Relaxed point defects in Ge8Se7S (P-1)

Each is one defect in a periodic cell, named by the atoms that it adds and removes. Nearby atoms may have rearranged, and its site needn't be the most stable one. Unless it was free, the lattice is the bulk crystal's, which may come from another functional.

Sb in place of one Ge atom (Ge47S6SbSe42, atomic moments summing to 0.5 μB), loosely relaxed in HSE06:
96
Lattice="-0.8652 -5.871 10.9001 -1.4199 9.7023 10.9133 -12.9296 -7.7622 0.0018" pbc="T T T"
Sb -7.546 -3.945 1.236
Ge -10.887 -5.891 1.347
Ge -4.261 -1.982 1.339
Ge -1.05 0.037 1.354
Se -10.488 -6.36 3.833
Se -4.016 -2.505 3.827
Se -0.789 -0.54 3.845
Se -7.22 -4.453 3.961
Ge -10.322 -2.94 4.14
Ge -3.884 0.927 4.12
Ge -0.606 2.823 4.057
Ge -7.118 -1.002 4.17
Ge -12.27 -10.662 6.815
Ge -9.06 -8.671 6.824
Ge -5.797 -6.776 6.811
Ge -11.359 -4.826 6.818
Ge -2.569 -4.85 6.805
Ge -8.131 -2.896 6.821
Ge -1.672 0.992 6.813
Ge -4.944 -0.915 6.879
Se -12.101 -7.256 7.069
Se -8.873 -5.333 7.082
Se -5.647 -3.362 7.112
Se -11.231 -1.411 7.089
Se -2.442 -1.421 7.087
Se -7.968 0.488 7.064
Se -4.743 2.447 7.067
Se -1.529 4.423 7.096
S -9.358 -8.2 9.208
S -14.037 -0.409 9.234
S -5.229 -0.428 9.241
Se -12.546 -10.192 9.312
Se -6.105 -6.33 9.313
Se -2.861 -4.364 9.307
Se -11.668 -4.346 9.318
Se -8.423 -2.415 9.342
Se -10.768 1.46 9.302
Se -1.978 1.46 9.308
Se -7.549 3.434 9.286
Se -4.299 5.363 9.321
Ge -11.734 -7.765 9.553
Ge -8.623 -5.901 9.56
Ge -5.368 -3.896 9.602
Ge -10.912 -1.912 9.592
Ge -2.115 -1.934 9.572
Ge -7.608 0.005 9.567
Ge -4.5 1.875 9.566
Ge -1.241 3.895 9.585
Ge -13.984 -7.807 12.219
Ge -10.717 -5.791 12.232
Ge -7.618 -3.916 12.223
Ge -13.092 -1.999 12.238
Ge -4.3 -2.012 12.237
Ge -9.842 -0.034 12.213
Ge -3.5 3.855 12.246
Ge -6.606 1.981 12.264
Se -10.943 -9.307 12.489
Se -7.649 -7.334 12.515
Se -13.235 -5.38 12.507
Se -4.431 -5.417 12.518
Se -6.792 -1.505 12.504
Se -12.342 0.433 12.509
Se -3.552 0.42 12.514
Se -9.118 2.43 12.527
Se -2.663 6.264 12.507
S -9.993 -3.49 12.576
S -1.175 -3.535 12.585
S -5.884 4.285 12.606
Se -13.673 -8.366 14.708
Se -10.462 -6.383 14.738
Se -7.247 -4.455 14.741
Se -12.772 -2.504 14.725
Se -3.968 -2.533 14.722
Se -9.571 -0.571 14.711
Se -3.128 3.339 14.739
Se -6.337 1.407 14.762
Ge -10.272 -3.021 14.949
Ge -13.555 -4.913 15.004
Ge -7.084 -1.035 15.008
Ge -12.646 0.912 15.02
Ge -3.849 0.909 15.025
Ge -9.412 2.833 15.044
Ge -6.141 4.741 15
Ge -2.946 6.731 15.011
Ge -11.328 -4.871 17.702
Ge -8.098 -2.946 17.669
Ge -4.886 -0.986 17.724
Ge -14.597 -6.766 17.767
Se -14.424 -3.396 17.973
Se -11.193 -1.415 17.974
Se -7.987 0.498 17.96
Se -4.717 2.421 17.985
Ge -10.91 -1.966 20.44
Ge -7.668 -0.006 20.434
Ge -14.154 -3.987 20.46
Ge -4.348 1.915 20.474

Sb in place of one Ge atom (Ge47S6SbSe42, charge -1), relaxed in HSE06:
96
Lattice="-0.8652 -5.871 10.9001 -1.4199 9.7023 10.9133 -12.9296 -7.7622 0.0018" pbc="T T T"
Sb -7.498 -4.029 1.059
Ge -4.282 -1.981 1.337
Ge -10.871 -5.902 1.36
Ge -1.056 0.031 1.356
Se -4.039 -2.471 3.83
Se -0.791 -0.531 3.846
Se -10.495 -6.345 3.852
Ge -10.264 -2.992 4.085
Ge -7.102 -1.075 4.102
Ge -3.885 0.918 4.127
Ge -0.603 2.825 4.054
Ge -7.972 -6.808 4.187
Ge -4.793 -4.921 4.179
Se -7.248 -4.412 4.157
Ge -12.257 -10.673 6.81
Ge -9.075 -8.65 6.757
Ge -5.804 -6.768 6.82
Ge -2.551 -4.864 6.817
Ge -11.347 -4.814 6.837
Ge -8.076 -2.95 6.766
Ge -1.684 1.005 6.817
Ge -4.942 -0.923 6.907
Se -12.119 -7.247 7.069
Se -8.87 -5.352 7.139
Se -11.217 -1.437 7.094
Se -2.434 -1.414 7.105
Se -7.963 0.473 7.081
Se -4.753 2.449 7.079
Se -1.524 4.418 7.096
Se -5.602 -3.38 7.172
S -9.372 -8.172 9.147
S -14.023 -0.421 9.23
Se -12.529 -10.191 9.3
Se -6.103 -6.342 9.329
Se -2.838 -4.373 9.325
Se -11.674 -4.324 9.323
Se -8.409 -2.412 9.343
S -5.221 -0.42 9.26
Se -10.746 1.432 9.311
Se -1.98 1.471 9.311
Se -7.56 3.466 9.277
Se -4.293 5.356 9.333
Ge -11.728 -7.75 9.543
Ge -8.632 -5.902 9.605
Ge -10.881 -1.89 9.606
Ge -2.093 -1.943 9.583
Ge -7.614 -0.002 9.581
Ge -4.5 1.886 9.574
Ge -1.252 3.911 9.587
Ge -5.353 -3.916 9.652
Ge -13.986 -7.817 12.214
Ge -10.71 -5.81 12.223
Ge -7.611 -3.924 12.225
Ge -13.099 -2 12.25
Ge -9.834 -0.008 12.206
Ge -4.307 -2.006 12.252
Ge -6.621 2.023 12.273
Ge -3.546 3.858 12.28
Se -10.909 -9.338 12.45
Se -7.667 -7.369 12.462
Se -13.235 -5.393 12.521
Se -4.435 -5.412 12.529
Se -6.795 -1.502 12.529
Se -12.347 0.431 12.516
Se -3.551 0.42 12.543
Se -2.675 6.259 12.53
S -9.989 -3.512 12.58
S -1.174 -3.545 12.594
Se -9.118 2.468 12.561
S -5.908 4.308 12.667
Se -13.632 -8.389 14.689
Se -10.442 -6.424 14.718
Se -7.242 -4.492 14.74
Se -12.77 -2.507 14.727
Se -3.973 -2.535 14.725
Se -9.571 -0.576 14.692
Se -6.348 1.423 14.773
Se -3.111 3.342 14.757
Ge -10.264 -3.029 14.949
Ge -13.544 -4.922 15.011
Ge -7.088 -1.021 15.022
Ge -12.639 0.922 15.021
Ge -3.862 0.921 15.043
Ge -2.977 6.748 15.022
Ge -11.32 -4.891 17.73
Ge -8.111 -2.959 17.665
Ge -4.885 -0.982 17.749
Ge -14.575 -6.778 17.769
Se -8.012 0.507 17.941
Se -14.4 -3.414 17.983
Se -11.185 -1.395 17.958
Se -4.716 2.412 17.996
Ge -7.717 0.031 20.43
Ge -14.121 -4.005 20.468
Ge -10.905 -1.915 20.453
Ge -4.336 1.893 20.478

Bi in place of one Ge atom (BiGe47S6Se42, charge +1), relaxed in r2SCAN+rVV10:
96
Lattice="-0.8652 -5.871 10.9001 -1.4199 9.7023 10.9133 -12.9296 -7.7622 0.0018" pbc="T T T"
Bi -7.509 -3.987 1.171
Ge -10.909 -5.889 1.346
Ge -4.229 -1.962 1.341
Ge -1.037 0.037 1.354
Se -10.497 -6.356 3.846
Se -3.999 -2.502 3.835
Se -7.207 -4.464 3.889
Se -0.781 -0.529 3.856
Ge -10.345 -2.928 4.125
Ge -7.103 -0.977 4.144
Ge -3.865 0.939 4.116
Ge -0.61 2.837 4.064
Ge -12.291 -10.668 6.811
Ge -5.788 -6.774 6.814
Ge -11.376 -4.839 6.811
Ge -2.57 -4.845 6.802
Ge -8.151 -2.888 6.843
Ge -1.673 0.991 6.812
Ge -9.069 -8.679 6.884
Ge -4.935 -0.912 6.871
Se -12.101 -7.274 7.071
Se -8.881 -5.332 7.069
Se -5.659 -3.359 7.097
Se -11.247 -1.414 7.089
Se -2.436 -1.427 7.088
Se -7.973 0.485 7.06
Se -4.738 2.436 7.059
Se -1.526 4.421 7.093
S -14.037 -0.407 9.245
S -5.229 -0.431 9.242
Se -12.556 -10.189 9.31
S -9.357 -8.202 9.264
Se -6.101 -6.322 9.305
Se -2.862 -4.363 9.311
Se -11.673 -4.341 9.317
Se -8.432 -2.412 9.333
Se -10.779 1.482 9.305
Se -1.974 1.457 9.311
Se -7.535 3.411 9.274
Se -4.309 5.366 9.322
Ge -11.758 -7.763 9.565
Ge -8.617 -5.882 9.565
Ge -5.363 -3.878 9.59
Ge -10.932 -1.911 9.586
Ge -2.128 -1.928 9.584
Ge -7.605 0.012 9.569
Ge -4.495 1.874 9.565
Ge -1.248 3.897 9.587
Ge -13.983 -7.816 12.227
Ge -10.723 -5.791 12.235
Ge -7.606 -3.917 12.231
Ge -13.084 -2.01 12.229
Ge -4.281 -2.013 12.231
Ge -9.857 -0.067 12.231
Ge -3.473 3.851 12.239
Ge -6.581 1.954 12.273
Se -11.027 -9.296 12.486
Se -7.603 -7.264 12.5
Se -13.239 -5.381 12.506
Se -4.406 -5.402 12.516
Se -6.78 -1.504 12.496
Se -12.347 0.426 12.507
Se -3.549 0.421 12.508
Se -9.101 2.387 12.542
Se -2.651 6.26 12.503
S -9.986 -3.49 12.569
S -1.192 -3.53 12.585
S -5.876 4.277 12.601
Se -13.694 -8.344 14.732
Se -10.458 -6.373 14.742
Se -7.232 -4.426 14.743
Se -12.774 -2.502 14.727
Se -3.97 -2.515 14.73
Se -9.558 -0.569 14.726
Se -3.112 3.348 14.739
Se -6.328 1.398 14.766
Ge -10.277 -3.02 14.945
Ge -13.541 -4.917 15.006
Ge -7.065 -1.042 14.995
Ge -12.645 0.907 15.019
Ge -3.83 0.909 15.018
Ge -9.431 2.814 15.046
Ge -6.1 4.742 14.984
Ge -2.924 6.735 15.011
Ge -11.338 -4.875 17.699
Ge -8.09 -2.96 17.664
Ge -4.879 -0.994 17.712
Ge -14.614 -6.761 17.769
Se -14.428 -3.405 17.965
Se -11.202 -1.435 17.972
Se -7.984 0.498 17.98
Se -4.717 2.42 17.979
Ge -10.908 -1.982 20.414
Ge -7.643 -0.032 20.42
Ge -14.178 -3.972 20.466
Ge -4.349 1.929 20.476

Bi in place of one Ge atom (BiGe47S6Se42, charge -1), relaxed in r2SCAN+rVV10:
96
Lattice="-0.8652 -5.871 10.9001 -1.4199 9.7023 10.9133 -12.9296 -7.7622 0.0018" pbc="T T T"
Ge -4.281 -1.986 1.22
Ge -10.874 -5.853 1.33
Ge -7.542 -3.945 1.291
Ge -1.044 0.044 1.324
Se -10.489 -6.352 3.83
Se -7.222 -4.425 3.795
Se -4.014 -2.504 3.774
Se -0.805 -0.501 3.833
Ge -7.063 -1.036 4.017
Ge -3.837 0.915 4.014
Ge -10.322 -2.956 4.088
Ge -0.63 2.84 4.052
Bi -5.032 -0.769 6.547
Ge -5.81 -6.794 6.733
Ge -12.281 -10.654 6.81
Ge -11.386 -4.811 6.797
Ge -2.591 -4.841 6.757
Ge -8.19 -2.898 6.822
Ge -1.658 1.052 6.826
Ge -9.061 -8.682 6.866
Se -5.704 -3.442 7.016
Se -2.37 -1.39 7.038
Se -12.104 -7.24 7.069
Se -8.908 -5.32 7.057
Se -11.253 -1.394 7.085
Se -7.953 0.514 7.131
Se -4.776 2.405 7.115
Se -1.543 4.438 7.094
S -9.361 -8.203 9.234
Se -12.587 -10.158 9.311
Se -6.105 -6.29 9.262
Se -11.677 -4.324 9.308
Se -2.89 -4.32 9.267
Se -8.435 -2.409 9.326
S -14.047 -0.4 9.251
Se -10.803 1.484 9.304
Se -1.977 1.463 9.327
Se -7.549 3.439 9.337
Se -4.311 5.389 9.328
Ge -5.394 -3.832 9.535
S -5.254 -0.367 9.48
Ge -11.741 -7.748 9.574
Ge -8.619 -5.889 9.571
Ge -10.929 -1.893 9.59
Ge -2.167 -1.884 9.575
Ge -1.251 3.908 9.606
Ge -7.598 0.035 9.698
Ge -4.521 1.894 9.691
Ge -13.99 -7.83 12.229
Ge -7.597 -3.93 12.182
Ge -13.094 -2.005 12.217
Ge -4.306 -1.977 12.198
Ge -9.838 -0.069 12.236
Ge -10.696 -5.822 12.252
Ge -6.573 1.935 12.251
Ge -3.469 3.819 12.254
Se -7.651 -7.37 12.415
Se -4.433 -5.407 12.415
Se -10.905 -9.304 12.481
Se -13.22 -5.399 12.509
Se -6.806 -1.504 12.518
Se -12.347 0.426 12.506
Se -3.554 0.447 12.54
Se -9.102 2.369 12.502
Se -2.657 6.253 12.51
S -9.975 -3.516 12.569
S -1.186 -3.52 12.568
S -5.847 4.265 12.571
Se -13.682 -8.35 14.722
Se -7.209 -4.476 14.685
Se -12.765 -2.511 14.72
Se -3.989 -2.499 14.735
Se -9.564 -0.578 14.74
Se -10.441 -6.387 14.761
Se -6.335 1.375 14.786
Se -3.093 3.338 14.763
Ge -10.266 -3.033 14.949
Ge -6.134 4.746 14.936
Ge -13.523 -4.93 15.009
Ge -7.063 -1.061 15.023
Ge -12.663 0.922 15.013
Ge -9.401 2.856 15.004
Ge -2.939 6.746 15.013
Ge -3.844 0.889 15.072
Ge -11.323 -4.858 17.711
Ge -8.112 -2.921 17.718
Ge -4.9 -0.993 17.701
Ge -14.631 -6.744 17.779
Se -14.44 -3.388 17.964
Se -11.21 -1.424 18.009
Se -7.989 0.483 18.01
Se -4.728 2.417 17.955
Ge -14.187 -3.961 20.472
Ge -10.917 -1.953 20.51
Ge -7.668 0.013 20.508
Ge -4.376 1.942 20.473

Bi in place of one Ge atom (BiGe47S6Se42, atomic moments summing to 0.5 μB), relaxed in r2SCAN+rVV10:
96
Lattice="-0.8652 -5.871 10.9001 -1.4199 9.7023 10.9133 -12.9296 -7.7622 0.0018" pbc="T T T"
Bi -7.489 -4.024 1.13
Ge -10.902 -5.889 1.349
Ge -4.25 -1.958 1.344
Ge -1.04 0.033 1.354
Se -10.49 -6.358 3.849
Se -4.005 -2.494 3.84
Se -0.777 -0.534 3.854
Se -7.211 -4.466 3.979
Ge -10.329 -2.945 4.123
Ge -7.097 -0.997 4.142
Ge -3.872 0.941 4.131
Ge -0.611 2.836 4.068
Ge -12.287 -10.663 6.809
Ge -9.073 -8.664 6.837
Ge -5.799 -6.768 6.812
Ge -11.369 -4.831 6.812
Ge -2.572 -4.846 6.801
Ge -8.141 -2.894 6.817
Ge -1.676 0.995 6.807
Ge -4.942 -0.912 6.873
Se -12.104 -7.265 7.071
Se -8.879 -5.338 7.082
Se -5.652 -3.362 7.104
Se -11.242 -1.413 7.09
Se -2.438 -1.423 7.086
Se -7.971 0.475 7.058
Se -4.742 2.439 7.058
Se -1.528 4.423 7.087
S -9.359 -8.193 9.238
S -14.036 -0.405 9.243
S -5.23 -0.431 9.247
Se -12.552 -10.192 9.311
Se -6.104 -6.323 9.319
Se -2.862 -4.361 9.313
Se -11.677 -4.334 9.316
Se -8.428 -2.41 9.339
Se -10.771 1.479 9.302
Se -1.978 1.464 9.31
Se -7.546 3.431 9.262
Se -4.309 5.366 9.324
Ge -11.748 -7.762 9.57
Ge -8.623 -5.88 9.576
Ge -5.369 -3.88 9.604
Ge -10.919 -1.901 9.602
Ge -2.122 -1.928 9.584
Ge -7.61 0.014 9.571
Ge -4.501 1.878 9.572
Ge -1.252 3.907 9.587
Ge -13.979 -7.826 12.222
Ge -10.713 -5.804 12.229
Ge -7.604 -3.922 12.216
Ge -13.084 -2.014 12.229
Ge -4.289 -2.013 12.23
Ge -9.845 -0.06 12.211
Ge -3.494 3.849 12.241
Ge -6.583 1.959 12.273
Se -11.006 -9.307 12.478
Se -7.617 -7.274 12.497
Se -13.235 -5.391 12.506
Se -4.409 -5.402 12.524
Se -6.783 -1.501 12.499
Se -12.341 0.419 12.502
Se -3.548 0.419 12.515
Se -9.097 2.405 12.538
Se -2.655 6.257 12.504
S -9.984 -3.495 12.561
S -1.189 -3.536 12.589
S -5.888 4.281 12.607
Se -13.686 -8.35 14.73
Se -10.454 -6.386 14.741
Se -12.769 -2.506 14.727
Se -3.972 -2.511 14.732
Se -9.558 -0.581 14.715
Se -3.109 3.347 14.741
Se -7.236 -4.433 14.751
Se -6.333 1.407 14.78
Ge -10.266 -3.031 14.943
Ge -13.539 -4.921 15.009
Ge -7.067 -1.044 15.007
Ge -12.635 0.905 15.021
Ge -3.838 0.913 15.028
Ge -6.127 4.747 15.018
Ge -2.932 6.733 15.013
Ge -9.411 2.82 15.06
Ge -8.095 -2.964 17.636
Ge -11.333 -4.876 17.698
Ge -4.887 -0.991 17.715
Ge -14.607 -6.76 17.765
Se -11.2 -1.421 17.949
Se -7.994 0.498 17.95
Se -14.425 -3.403 17.964
Se -4.72 2.422 17.983
Ge -10.912 -1.959 20.407
Ge -7.662 -0.011 20.41
Ge -14.166 -3.972 20.469
Ge -4.35 1.926 20.483

Bi in place of one Ge atom (BiGe47S6Se42, charge -3), relaxed in r2SCAN+rVV10:
96
Lattice="-0.8652 -5.871 10.9001 -1.4199 9.7023 10.9133 -12.9296 -7.7622 0.0018" pbc="T T T"
Bi -7.423 -4.179 1.036
Ge -10.853 -5.846 1.325
Ge -4.342 -1.969 1.328
Ge -1.039 0.023 1.352
Se -10.469 -6.352 3.846
Se -4.012 -2.505 3.823
Se -0.77 -0.544 3.856
Se -7.211 -4.441 3.984
Ge -10.263 -2.964 4.139
Ge -3.893 0.944 4.132
Ge -0.592 2.817 4.059
Ge -7.082 -0.969 4.174
Ge -12.279 -10.644 6.769
Ge -9.104 -8.614 6.759
Ge -5.841 -6.737 6.785
Ge -11.362 -4.833 6.765
Ge -2.57 -4.837 6.797
Ge -8.172 -2.89 6.757
Ge -1.666 1.004 6.791
Ge -4.976 -0.888 6.871
Se -4.775 2.475 7.045
Se -12.107 -7.289 7.071
Se -8.882 -5.345 7.074
Se -5.668 -3.341 7.1
Se -11.239 -1.414 7.087
Se -2.454 -1.406 7.081
Se -7.985 0.499 7.052
Se -1.552 4.437 7.081
S -9.349 -8.182 9.213
S -14.048 -0.392 9.225
Se -7.589 3.507 9.242
Se -12.544 -10.186 9.3
Se -6.121 -6.316 9.322
Se -11.674 -4.331 9.284
Se -2.873 -4.339 9.312
Se -8.433 -2.401 9.33
S -5.25 -0.4 9.251
Se -10.755 1.442 9.295
Se -1.998 1.489 9.298
Se -4.327 5.382 9.336
Ge -11.717 -7.745 9.592
Ge -8.642 -5.854 9.618
Ge -5.398 -3.864 9.611
Ge -10.914 -1.869 9.634
Ge -2.112 -1.905 9.581
Ge -7.651 0.033 9.602
Ge -4.531 1.911 9.562
Ge -1.239 3.93 9.578
Ge -13.947 -7.866 12.239
Ge -10.677 -5.869 12.236
Ge -7.611 -3.981 12.188
Ge -13.072 -2.033 12.215
Ge -4.299 -2.03 12.218
Ge -9.822 -0.071 12.153
Ge -6.58 1.925 12.244
Ge -3.518 3.822 12.231
Se -10.969 -9.276 12.472
Se -7.67 -7.265 12.531
Se -13.22 -5.421 12.494
Se -4.417 -5.406 12.527
Se -6.776 -1.516 12.494
Se -12.332 0.405 12.482
Se -3.536 0.405 12.512
Se -9.09 2.399 12.517
Se -2.657 6.242 12.487
S -9.977 -3.549 12.56
S -1.171 -3.541 12.58
S -5.897 4.264 12.606
Se -7.241 -4.374 14.748
Se -12.754 -2.523 14.727
Se -3.961 -2.517 14.731
Se -9.551 -0.584 14.673
Se -3.1 3.327 14.737
Se -13.656 -8.374 14.751
Se -10.449 -6.374 14.777
Se -6.337 1.415 14.757
Ge -13.511 -4.94 14.993
Ge -10.232 -3.045 14.979
Ge -7.079 -1.067 15.022
Ge -12.6 0.906 15.017
Ge -3.852 0.895 15.019
Ge -6.158 4.734 15.042
Ge -2.936 6.718 14.992
Ge -9.375 2.832 15.104
Ge -8.148 -2.93 17.604
Ge -14.596 -6.751 17.733
Ge -11.345 -4.864 17.656
Ge -4.918 -0.955 17.722
Se -11.212 -1.388 17.896
Se -8.028 0.535 17.876
Se -14.424 -3.405 17.968
Se -4.739 2.438 17.973
Ge -10.972 -1.925 20.413
Ge -7.71 0.084 20.403
Ge -14.139 -3.967 20.473
Ge -4.357 1.938 20.478

Bi in place of one Ge atom (BiGe47S6Se42, charge -2, atomic moments summing to 0.5 μB), relaxed in r2SCAN+rVV10:
96
Lattice="-0.8652 -5.871 10.9001 -1.4199 9.7023 10.9133 -12.9296 -7.7622 0.0018" pbc="T T T"
Bi -7.435 -4.137 1.066
Ge -10.879 -5.861 1.34
Ge -4.293 -1.982 1.349
Ge -1.044 0.027 1.355
Se -4.012 -2.499 3.848
Se -10.479 -6.353 3.852
Se -0.774 -0.536 3.859
Se -7.215 -4.448 4.028
Ge -10.287 -2.97 4.121
Ge -3.888 0.932 4.139
Ge -0.611 2.824 4.071
Ge -7.081 -1.005 4.155
Ge -12.284 -10.652 6.791
Ge -9.086 -8.635 6.778
Ge -5.825 -6.756 6.796
Ge -11.362 -4.82 6.8
Ge -2.573 -4.844 6.806
Ge -8.143 -2.901 6.773
Ge -1.679 1.009 6.806
Ge -4.966 -0.904 6.881
Se -12.112 -7.264 7.074
Se -8.881 -5.348 7.09
Se -5.652 -3.36 7.117
Se -11.241 -1.408 7.094
Se -2.448 -1.41 7.087
Se -7.976 0.485 7.06
Se -4.763 2.461 7.061
Se -1.544 4.437 7.087
S -9.355 -8.188 9.216
S -14.04 -0.397 9.243
Se -12.548 -10.188 9.307
Se -6.113 -6.334 9.327
Se -2.865 -4.35 9.322
Se -11.682 -4.324 9.309
Se -8.426 -2.404 9.34
S -5.241 -0.415 9.259
Se -10.763 1.463 9.302
Se -1.993 1.485 9.311
Se -7.574 3.481 9.255
Se -4.317 5.372 9.344
Ge -11.728 -7.749 9.582
Ge -8.635 -5.874 9.606
Ge -5.385 -3.887 9.627
Ge -10.906 -1.879 9.627
Ge -2.117 -1.913 9.587
Ge -7.633 0.024 9.594
Ge -4.522 1.897 9.578
Ge -1.255 3.929 9.588
Ge -13.958 -7.864 12.246
Ge -10.691 -5.844 12.234
Ge -7.602 -3.947 12.199
Ge -13.078 -2.028 12.228
Ge -4.302 -2.027 12.227
Ge -9.827 -0.066 12.181
Ge -3.522 3.836 12.24
Ge -6.583 1.945 12.261
Se -10.977 -9.291 12.469
Se -7.643 -7.296 12.514
Se -13.223 -5.42 12.505
Se -4.417 -5.414 12.531
Se -6.786 -1.506 12.505
Se -12.334 0.406 12.492
Se -3.544 0.402 12.523
Se -9.091 2.411 12.532
Se -2.658 6.248 12.509
S -9.981 -3.523 12.56
S -1.184 -3.538 12.59
S -5.903 4.276 12.618
Se -12.762 -2.521 14.73
Se -3.974 -2.521 14.735
Se -9.556 -0.588 14.695
Se -3.103 3.332 14.743
Se -13.668 -8.367 14.752
Se -10.443 -6.394 14.759
Se -7.24 -4.417 14.755
Se -6.34 1.414 14.775
Ge -13.526 -4.939 15.005
Ge -10.245 -3.046 14.958
Ge -7.077 -1.055 15.034
Ge -12.615 0.908 15.02
Ge -3.851 0.9 15.031
Ge -2.938 6.73 15.016
Ge -9.387 2.834 15.089
Ge -6.157 4.737 15.058
Ge -8.124 -2.945 17.619
Ge -11.334 -4.866 17.684
Ge -4.912 -0.967 17.733
Ge -14.6 -6.748 17.757
Se -11.208 -1.401 17.916
Se -8.014 0.51 17.897
Se -14.422 -3.402 17.97
Se -4.732 2.427 17.984
Ge -10.942 -1.926 20.407
Ge -7.7 0.055 20.409
Ge -14.15 -3.967 20.479
Ge -4.353 1.929 20.49

Bi in place of one Ge atom (BiGe47S6Se42, charge +1), relaxed in HSE06:
96
Lattice="-0.8652 -5.871 10.9001 -1.4199 9.7023 10.9133 -12.9296 -7.7622 0.0018" pbc="T T T"
Bi -7.527 -3.962 1.201
Ge -4.235 -1.947 1.333
Ge -10.915 -5.892 1.35
Ge -1.043 0.041 1.36
Se -10.503 -6.355 3.843
Se -4.009 -2.502 3.822
Se -7.214 -4.463 3.892
Se -0.788 -0.533 3.851
Ge -10.357 -2.926 4.121
Ge -7.114 -0.975 4.142
Ge -3.873 0.946 4.117
Ge -0.618 2.841 4.065
Ge -12.278 -10.669 6.815
Ge -5.78 -6.778 6.815
Ge -11.365 -4.843 6.812
Ge -2.56 -4.849 6.804
Ge -8.137 -2.891 6.845
Ge -1.664 0.985 6.814
Ge -9.061 -8.683 6.891
Ge -4.926 -0.915 6.872
Se -12.092 -7.274 7.074
Se -8.872 -5.333 7.07
Se -5.65 -3.36 7.102
Se -11.242 -1.415 7.092
Se -2.43 -1.429 7.091
Se -7.966 0.484 7.058
Se -4.729 2.436 7.059
Se -1.517 4.421 7.104
S -14.038 -0.403 9.234
S -5.227 -0.431 9.232
Se -12.554 -10.192 9.306
S -9.357 -8.201 9.26
Se -6.096 -6.326 9.302
Se -2.856 -4.371 9.305
Se -11.667 -4.347 9.311
Se -8.427 -2.416 9.328
Se -10.775 1.474 9.3
Se -1.971 1.45 9.307
Se -7.528 3.404 9.265
Se -4.302 5.365 9.316
Ge -11.756 -7.77 9.562
Ge -8.609 -5.888 9.561
Ge -5.355 -3.89 9.589
Ge -10.923 -1.92 9.58
Ge -2.122 -1.938 9.578
Ge -7.601 0.005 9.559
Ge -4.491 1.867 9.558
Ge -1.239 3.884 9.591
Ge -13.992 -7.802 12.221
Ge -10.731 -5.784 12.242
Ge -7.61 -3.913 12.237
Ge -13.092 -2 12.237
Ge -4.289 -2.004 12.237
Ge -9.864 -0.051 12.227
Ge -3.474 3.855 12.245
Ge -6.585 1.962 12.281
Se -11.037 -9.298 12.487
Se -7.606 -7.253 12.501
Se -13.245 -5.373 12.511
Se -4.411 -5.393 12.522
Se -6.786 -1.504 12.498
Se -12.353 0.433 12.514
Se -3.555 0.428 12.513
Se -9.104 2.394 12.549
Se -2.656 6.264 12.509
S -9.987 -3.49 12.578
S -1.193 -3.532 12.597
S -5.873 4.275 12.61
Se -13.699 -8.345 14.718
Se -10.467 -6.375 14.738
Se -7.238 -4.43 14.74
Se -12.778 -2.5 14.725
Se -3.976 -2.511 14.728
Se -9.566 -0.569 14.716
Se -3.119 3.347 14.737
Se -6.336 1.396 14.765
Ge -10.283 -3.016 14.943
Ge -13.551 -4.91 15.006
Ge -7.077 -1.041 14.99
Ge -12.652 0.911 15.02
Ge -3.841 0.914 15.017
Ge -9.439 2.818 15.045
Ge -6.107 4.746 14.981
Ge -2.938 6.736 15.009
Ge -11.328 -4.881 17.7
Ge -8.081 -2.967 17.66
Ge -4.866 -0.998 17.715
Ge -14.607 -6.764 17.77
Se -14.419 -3.403 17.971
Se -11.195 -1.435 17.979
Se -7.977 0.5 17.98
Se -4.71 2.42 17.982
Ge -10.897 -1.999 20.414
Ge -7.635 -0.042 20.415
Ge -14.171 -3.977 20.461
Ge -4.346 1.925 20.472
